Relaxed structures from a DFT study of the asymmetric 45.0° grain boundary (4 -4 1)/(-1 -14 10) (Σ99) in L12 Al3Sc

They can include metastable forms and reference structures, such as a clean host or a free molecule. Learned potentials proposed many of the starting structures, and made any amorphous part.

A form of the boundary (417 Al and 139 Sc atoms), relaxed in r2SCAN:
556
Lattice="16.8495 0 0.0019 -2.9734 17.0811 -0.016 2.4404 -5.5081 33.9429" pbc="T T T"
Sc 8.425 0 0
Al 6.938 8.541 0
Sc 6.442 11.391 0.033
Al 5.944 14.237 0.015
Al 14.373 2.499 0.323
Al 13.873 5.358 0.332
Al 13.382 8.2 0.362
Al 12.885 11.05 0.401
Al 12.383 13.902 0.399
Al 11.894 16.734 0.354
Sc 3.466 4.99 0.649
Al 3.971 2.147 0.707
Al 2.972 7.845 0.696
Sc 2.473 10.693 0.747
Al 1.993 13.54 0.738
Sc 1.484 16.385 0.736
Al 10.401 1.82 1.034
Al 9.918 4.661 1.045
Al 9.43 7.502 1.051
Al 8.922 10.364 1.09
Al 8.422 13.203 1.114
Al 7.927 16.04 1.069
Al 0.009 1.46 1.412
Sc -0.495 4.307 1.357
Al -1.001 7.164 1.415
Sc -1.48 10.012 1.444
Al -1.995 12.858 1.472
Sc -2.477 15.703 1.461
Al 5.444 6.8 1.737
Al 6.44 1.118 1.794
Al 5.949 3.955 1.757
Al 4.953 9.661 1.795
Al 4.462 12.506 1.805
Al 3.965 15.355 1.805
Al 12.887 0.774 2.108
Sc 12.394 3.629 2.102
Al 11.905 6.48 2.122
Sc 11.393 9.329 2.159
Al 10.9 12.181 2.207
Sc 10.4 15.011 2.175
Al 1.48 6.129 2.437
Al 2.487 0.423 2.536
Al 1.989 3.263 2.451
Al 0.992 8.976 2.519
Al 0.497 11.813 2.529
Al -0.001 14.669 2.523
Al 8.906 0.08 2.824
Al 7.947 5.761 2.795
Sc 7.436 8.615 2.814
Sc 8.43 2.924 2.862
Al 6.94 11.475 2.899
Sc 6.434 14.318 2.887
Al 15.374 -0.276 3.233
Al 14.867 2.591 3.152
Al 14.375 5.464 3.163
Al 13.88 8.299 3.224
Al 13.378 11.147 3.249
Al 12.871 13.996 3.294
Al 3.962 5.071 3.469
Sc 4.471 2.236 3.607
Sc 3.465 7.918 3.55
Al 2.964 10.752 3.617
Sc 2.493 13.617 3.59
Al 1.99 16.476 3.612
Al 10.894 1.901 3.836
Al 10.448 4.723 3.908
Al 9.931 7.593 3.906
Al 9.383 10.458 3.921
Al 8.41 16.113 3.911
Al 8.901 13.279 4.034
Al -0.016 4.411 4.152
Sc 0.499 1.559 4.288
Sc -0.489 7.285 4.292
Al -0.98 10.094 4.334
Sc -1.487 12.956 4.292
Al -1.998 15.802 4.375
Al 5.959 6.862 4.52
Al 6.468 4.039 4.614
Al 5.458 9.699 4.62
Al 6.927 1.201 4.656
Al 4.984 12.59 4.659
Al 4.458 15.439 4.667
Sc 13.38 0.849 4.919
Al 12.898 3.768 4.966
Sc 12.396 6.586 5.022
Al 11.893 9.407 4.977
Sc 11.399 12.229 5.137
Al 10.881 15.082 5.069
Al 1.965 6.186 5.214
Al 2.484 3.329 5.312
Al 0.461 14.795 5.322
Al 1.006 11.864 5.376
Al 3.01 0.518 5.46
Sc 9.354 0.169 5.592
Sc 8.498 5.812 5.57
Al 7.888 8.623 5.63
Al 1.553 8.974 5.587
Sc 7.328 11.505 5.809
Al 15.293 2.722 5.937
Al 8.857 3.002 5.864
Al 14.887 5.583 5.935
Al 6.935 14.422 5.907
Al 15.854 -0.132 6.15
Al 13.919 11.27 6.073
Sc 4.444 5.158 6.23
Al 14.338 8.345 6.195
Al 13.345 14.146 6.172
Sc 3.607 10.877 6.436
Al 3.024 13.686 6.416
Sc 5.571 -0.509 6.525
Al 11.345 2.058 6.487
Al 4.02 7.989 6.506
Al 5.021 2.338 6.567
Al 11.796 -0.735 6.702
Al 9.728 10.298 6.701
Al 10.336 7.688 6.793
Sc 0.415 4.453 6.875
Al 10.958 4.788 6.88
Al 9.444 13.181 6.905
Al -1.017 12.986 7.141
Al 1.023 1.669 7.157
Al 6.466 6.98 7.235
Sc -0.566 10.122 7.205
Sc 1.475 -1.161 7.373
Al -0.085 7.314 7.423
Al 13.712 1.164 7.708
Al 7.03 4.408 7.667
Sc 12.347 9.7 7.707
Al 5.405 13.026 7.738
Sc 13.554 4.123 7.89
Al 2.288 6.264 7.881
Al 0.931 14.636 7.857
Sc 11.209 15.388 7.951
Al 7.464 9.442 8.147
Al 1.451 11.97 8.051
Al 9.311 1.209 8.199
Al 2.921 3.57 8.181
Al 12.403 6.927 8.341
Al 9.207 5.95 8.462
Al 8.172 14.652 8.537
Al 15.859 2.743 8.604
Al 12.594 12.667 8.584
Al 3.952 0.609 8.67
Sc 2.491 9.145 8.768
Al 11.54 2.488 8.974
Al 10.377 11.161 8.986
Al 16.174 0.15 9.145
Sc 6.57 1.98 9.124
Al 5.072 10.581 9.061
Al 3.154 14.154 9.06
Sc 4.687 5.703 9.201
Al 14.561 8.689 9.166
Sc 8.614 -1.432 9.302
Al -0.408 5.287 9.443
Sc 7.651 12.005 9.593
Al -1.613 13.875 9.598
Al 9.055 3.485 9.654
Al 7.154 7.146 9.688
Al 11.27 -0.053 9.816
Al 1.672 1.646 9.811
Sc 9.764 8.457 9.848
Al 0.233 10.394 9.928
Al 10.2 13.532 10.066
Sc 11.501 4.925 10.237
Al 0.698 15.28 10.281
Al 6.123 -0.481 10.436
Al 4.239 3.096 10.421
Al 2.327 6.813 10.373
Al 2.714 11.678 10.374
Sc 13.729 1.389 10.466
Al 14.076 6.256 10.473
Al 12.184 9.795 10.46
Al 4.682 8.193 10.596
Al 5.195 13.059 10.681
Sc 12.691 14.829 10.679
Al 6.687 4.488 10.774
Sc 14.55 11.309 10.751
Al 1.254 -0.8 11.043
Al 8.661 0.951 10.952
Al 7.175 9.529 11.013
Al 16.161 2.73 11.093
Sc -0.271 7.74 11.06
Al 7.647 14.466 11.202
Sc 1.743 4.183 11.303
Al 9.113 5.96 11.288
Al 0.233 12.739 11.342
Al 9.607 10.887 11.528
Al 13.144 -1.202 11.602
Al 11.146 2.383 11.578
Al 2.183 9.203 11.636
Sc 3.724 0.599 11.686
Al 11.621 7.338 11.718
Al 13.618 3.83 11.933
Al 12.116 12.302 11.899
Sc 2.748 14.116 11.919
Al 4.192 5.572 11.955
Al 6.203 1.958 12.071
Al 14.135 8.754 12.139
Sc 4.7 10.586 12.115
Al 15.629 0.192 12.206
Al 8.176 -1.553 12.254
Al 16.084 5.203 12.396
Sc 6.648 6.983 12.399
Al 14.621 13.707 12.432
Al 7.181 11.968 12.518
Sc 8.647 3.401 12.577
Al 1.244 1.634 12.717
Al -0.301 10.196 12.654
Sc 10.661 -0.176 12.766
Al 9.153 8.389 12.801
Al 3.213 -1.944 12.981
Al 1.671 6.598 12.981
Sc 9.655 13.372 13.009
Al 11.123 4.816 13.059
Al 3.677 3.044 13.178
Al 2.209 11.6 13.188
Al 13.124 1.248 13.277
Sc 11.645 9.787 13.269
Al 5.705 -0.525 13.403
Al 4.174 8.034 13.415
Sc 13.609 6.236 13.48
Al 12.139 14.751 13.495
Al 4.717 12.996 13.637
Al 6.174 4.428 13.656
Al 14.111 11.206 13.716
Sc 15.586 2.658 13.781
Al 8.168 0.863 13.861
Al 6.685 9.441 13.884
Sc 17.584 -0.92 13.989
Al 16.075 7.652 13.956
Al 8.647 5.854 14.134
Al 7.177 14.396 14.087
Al 1.218 4.075 14.229
Al 9.155 10.834 14.347
Sc -0.265 12.618 14.259
Al 10.63 2.271 14.36
Al 3.197 0.505 14.498
Sc 1.698 9.07 14.48
Al 12.628 -1.278 14.555
Al 11.128 7.266 14.568
Al 2.218 14.02 14.738
Al 13.11 3.701 14.808
Sc 3.696 5.482 14.753
Al 11.638 12.239 14.793
Sc 5.674 1.908 14.949
Al 13.616 8.678 15.042
Al 4.193 10.471 14.959
Al 15.106 0.124 15.053
Sc 7.667 -1.653 15.174
Al 6.171 6.903 15.213
Al 15.598 5.116 15.283
Al 14.105 13.64 15.288
Al 8.155 3.312 15.423
Sc 6.68 11.873 15.416
Al 0.731 1.54 15.547
Al -0.773 10.089 15.533
Al 10.146 -0.252 15.646
Sc 8.654 8.307 15.672
Al 2.705 -2.025 15.805
Al 1.213 6.522 15.794
Sc 10.637 4.731 15.898
Al 9.154 13.277 15.882
Al 3.196 2.951 16.04
Al 1.716 11.501 16.032
Sc 12.624 1.158 16.129
Al 11.138 9.712 16.122
Sc 14.601 -2.398 16.348
Al 5.189 -0.616 16.272
Al 13.119 6.144 16.347
Al 3.697 7.941 16.269
Al 5.683 4.356 16.504
Al 4.2 12.908 16.508
Al 15.103 2.574 16.612
Sc 13.613 11.117 16.599
Al 7.667 0.786 16.729
Al 6.178 9.349 16.735
Al 17.084 -0.991 16.846
Sc 15.592 7.554 16.832
Al 8.16 5.771 16.969
Al 6.674 14.311 16.953
Sc 0.728 3.988 17.106
Al -0.763 12.533 17.092
Al 10.143 2.193 17.203
Al 8.654 10.756 17.209
Sc 2.708 0.424 17.339
Al 1.217 8.968 17.326
Al 12.12 -1.366 17.429
Al 10.638 7.186 17.434
Al 3.202 5.398 17.591
Sc 1.719 13.94 17.59
Al 12.623 3.601 17.668
Al 11.131 12.158 17.666
Al 5.182 1.829 17.816
Sc 3.697 10.384 17.809
Al 14.605 0.041 17.906
Al 13.124 8.591 17.898
Sc 5.684 6.81 18.039
Al 7.167 -1.735 18.056
Al 15.107 5.02 18.143
Al 13.615 13.567 18.133
Sc 7.666 3.235 18.266
Al 6.175 11.794 18.291
Al 17.094 1.453 18.405
Al 15.59 10.002 18.39
Sc 9.64 -0.332 18.522
Al 8.166 8.229 18.515
Al 2.215 -2.098 18.65
Al 10.149 4.639 18.724
Al 0.723 6.426 18.654
Sc 8.654 13.195 18.763
Al 2.705 2.864 18.895
Al 1.215 11.418 18.885
Al 12.128 1.071 18.978
Sc 10.647 9.634 18.989
Al 4.682 -0.697 19.145
Al 3.211 7.841 19.13
Al 14.102 -2.478 19.199
Sc 12.625 6.06 19.185
Al 5.192 4.276 19.369
Al 13.123 11.037 19.44
Al 3.693 12.82 19.382
Sc 14.622 2.472 19.457
Al 7.166 0.707 19.591
Al 5.691 9.27 19.578
Sc 16.586 -1.076 19.679
Al 15.103 7.467 19.708
Al 7.673 5.688 19.803
Al 9.144 -2.854 19.85
Sc -1.264 12.461 19.949
Al 0.245 3.89 19.981
Al 9.635 2.101 20.053
Al 8.153 10.679 20.077
Al 2.209 0.335 20.221
Sc 0.734 8.884 20.156
Al 11.604 -1.454 20.301
Al 10.147 7.114 20.281
Al 4.181 -3.209 20.442
Al 12.147 3.508 20.523
Sc 2.711 5.306 20.458
Al 10.615 12.067 20.534
Al 14.111 -0.058 20.75
Sc 4.676 1.755 20.669
Al 3.196 10.294 20.661
Al 12.644 8.498 20.76
Sc 6.665 -1.83 20.928
Al 5.197 6.725 20.879
Al 14.649 4.943 20.957
Al 13.107 13.485 20.956
Al 7.168 3.153 21.137
Al 15.077 9.908 21.22
Sc 5.66 11.718 21.172
Al 16.621 1.345 21.284
Al 9.14 -0.426 21.419
Sc 7.673 8.141 21.36
Al 1.699 -2.165 21.505
Sc 9.672 4.559 21.538
Al 0.237 6.339 21.541
Al 0.692 11.349 21.732
Al 8.145 13.095 21.684
Sc 11.62 0.956 21.823
Al 2.185 2.788 21.799
Al 10.118 9.584 21.867
Sc 13.572 -2.574 22.018
Al 4.205 -0.76 22.038
Al 12.128 5.969 21.982
Al 2.702 7.712 22.005
Al 4.699 4.203 22.22
Al 14.138 2.339 22.302
Sc 12.597 10.943 22.252
Al 3.177 12.744 22.335
Al 6.714 0.655 22.41
Al 5.175 9.159 22.359
Al 16.088 -1.197 22.596
Al 7.207 5.582 22.65
Sc 14.578 7.358 22.634
Al 8.674 -2.924 22.735
Al 0.159 8.812 22.845
Al 9.146 2.013 22.924
Sc 16.591 3.802 22.877
Al 15.066 12.342 22.895
Al 7.66 10.59 22.985
Sc 1.77 0.233 23.186
Al 9.634 7.054 23.163
Sc 3.629 -3.287 23.258
Al 11.126 -1.517 23.256
Al 11.638 3.349 23.342
Al 4.136 1.747 23.478
Al 2.244 5.286 23.465
Al 12.082 8.446 23.516
Sc 2.591 10.153 23.471
Al 10.198 12.022 23.502
Al 13.606 -0.136 23.564
Al 13.994 4.729 23.564
Al 15.623 -3.738 23.656
Sc 4.82 6.617 23.701
Al 6.121 -1.99 23.872
Al 16.087 1.147 24.01
Sc 6.556 3.085 24.09
Al 14.648 9.896 24.126
Al 5.051 11.595 24.122
Al 9.167 4.395 24.249
Al 17.933 -2.334 24.34
Sc 8.669 -0.463 24.345
Al 7.266 8.057 24.284
Al 16.728 6.254 24.494
Sc 7.707 12.974 24.635
Sc 11.633 5.839 24.736
Al 1.759 2.853 24.772
Sc 9.751 9.562 24.814
Al 0.147 11.392 24.793
Al 13.167 -2.613 24.878
Al 11.249 0.961 24.876
Al 5.943 0.381 24.951
Al 4.781 9.054 24.964
Sc 13.83 2.397 25.17
Al 0.462 8.799 25.334
Al 12.368 10.933 25.267
Al 8.148 -3.11 25.401
Al 3.727 -1.125 25.354
Al 7.114 5.592 25.476
Al 3.917 4.615 25.597
Al 7.009 10.333 25.739
Al 8.856 2.1 25.79
Al 13.4 7.972 25.757
Al 14.869 -0.428 25.886
Sc 5.111 -3.846 25.987
Sc 2.767 7.419 26.047
Al 15.39 -3.094 26.08
Al 14.032 5.278 26.056
Al 10.916 -1.485 26.199
Sc 3.973 1.842 26.231
Al 2.608 10.377 26.23
Al 9.29 7.134 26.27
Al 16.406 4.228 26.515
Sc 14.845 12.702 26.564
Sc 16.886 1.42 26.733
Al 9.854 4.562 26.703
Al 17.337 -1.444 26.796
Al 15.298 9.873 26.78
Al 6.876 -1.639 27.032
Al 5.984 3.854 27.144
Al 5.362 6.754 27.058
Sc 15.906 7.089 27.063
Al 6.593 1.244 27.236
Al 4.524 12.277 27.235
Al 12.3 3.553 27.432
Al 11.3 9.204 27.371
Sc 10.749 12.05 27.412
Al 13.296 -2.145 27.522
Sc 12.714 0.664 27.501
Al 4.976 9.484 27.45
Al 1.982 3.197 27.743
Sc 11.877 6.384 27.708
Al 2.975 -2.604 27.765
Al 0.467 11.674 27.788
Al 2.401 0.272 27.864
Al 9.385 -2.88 28.031
Al 1.434 5.959 28.003
Al 1.028 8.82 28
Sc 8.993 0.037 28.128
Al 7.463 8.54 28.073
Al 8.432 2.919 28.307
Sc 6.966 11.373 28.346
Al 14.767 2.568 28.35
Sc 7.822 5.73 28.368
Al 13.31 11.024 28.478
Al 15.86 -3.253 28.616
Al 15.315 -0.322 28.562
Al 13.837 8.213 28.626
Al 14.356 5.356 28.723
Sc 4.921 -0.687 28.8
Al 5.439 -3.54 28.869
Sc 3.925 4.956 28.915
Al 4.427 2.135 28.96
Al 3.422 7.774 28.971
Sc 2.94 10.692 29.018
Al 11.863 -3.897 29.27
Al 11.337 -1.048 29.279
Al 10.862 1.843 29.318
Al 9.853 7.503 29.323
Al 9.393 10.34 29.282
Al 10.361 4.68 29.418
Al 18.319 -4.26 29.563
Sc 17.807 -1.414 29.645
Al 17.3 1.448 29.603
Sc 16.809 4.257 29.646
Sc 15.821 9.983 29.65
Al 16.336 7.131 29.786
Al 7.42 -1.737 29.903
Al 7.91 -4.571 30.026
Al 6.937 1.084 30.017
Al 6.389 3.948 30.032
Al 5.872 6.819 30.03
Al 5.426 9.641 30.101
Sc 13.827 -2.075 30.347
Al 13.356 0.79 30.321
Sc 11.849 9.305 30.33
Al 11.357 12.147 30.31
Sc 12.855 3.624 30.388
Al 12.358 6.471 30.468
Al 3.449 -2.454 30.644
Al 2.943 0.395 30.688
Al 2.44 3.243 30.714
Al 0.946 11.818 30.705
Al 1.945 6.078 30.774
Al 1.453 8.951 30.786
Al 9.381 0.067 31.039
Sc 9.886 -2.776 31.051
Sc 8.885 2.927 31.123
Al 8.373 5.781 31.143
Sc 7.89 8.618 31.076
Al 7.414 11.462 31.114
Al 16.321 -3.127 31.415
Al 15.824 -0.271 31.409
Al 15.329 2.565 31.418
Al 13.834 11.119 31.401
Al 14.841 5.412 31.501
Al 14.331 8.279 31.486
Al 5.421 -0.639 31.73
Sc 5.92 -3.469 31.763
Sc 4.927 2.213 31.778
Al 4.415 5.062 31.816
Sc 3.926 7.913 31.835
Al 3.434 10.768 31.829
Al 12.356 -3.813 32.133
Al 11.858 -0.964 32.133
Al 11.368 1.881 32.143
Al 9.881 10.424 32.143
Al 10.876 4.741 32.201
Al 10.372 7.587 32.181
Sc 18.798 -4.161 32.477
Al 18.316 -1.316 32.466
Sc 17.8 1.529 32.493
Al 17.321 4.378 32.523
Al 16.311 10.082 32.526
Sc 16.815 7.235 32.581
Al 7.898 -1.661 32.823
Al 7.399 1.178 32.848
Al 8.394 -4.498 32.868
Al 6.89 4.04 32.887
Al 6.403 6.881 32.892
Al 5.919 9.722 32.904
Sc 14.837 -4.843 33.201
Al 14.328 -1.998 33.2
Sc 13.847 0.849 33.191
Al 13.349 3.697 33.241
Al 12.35 9.394 33.231
Sc 12.854 6.552 33.288
Al 3.938 -2.36 33.539
Al 3.435 0.491 33.537
Al 4.427 -5.192 33.584
Al 2.938 3.342 33.576
Al 2.447 6.184 33.605
Al 1.947 9.043 33.614
Al 10.376 -2.695 33.922
Sc 9.879 0.151 33.905
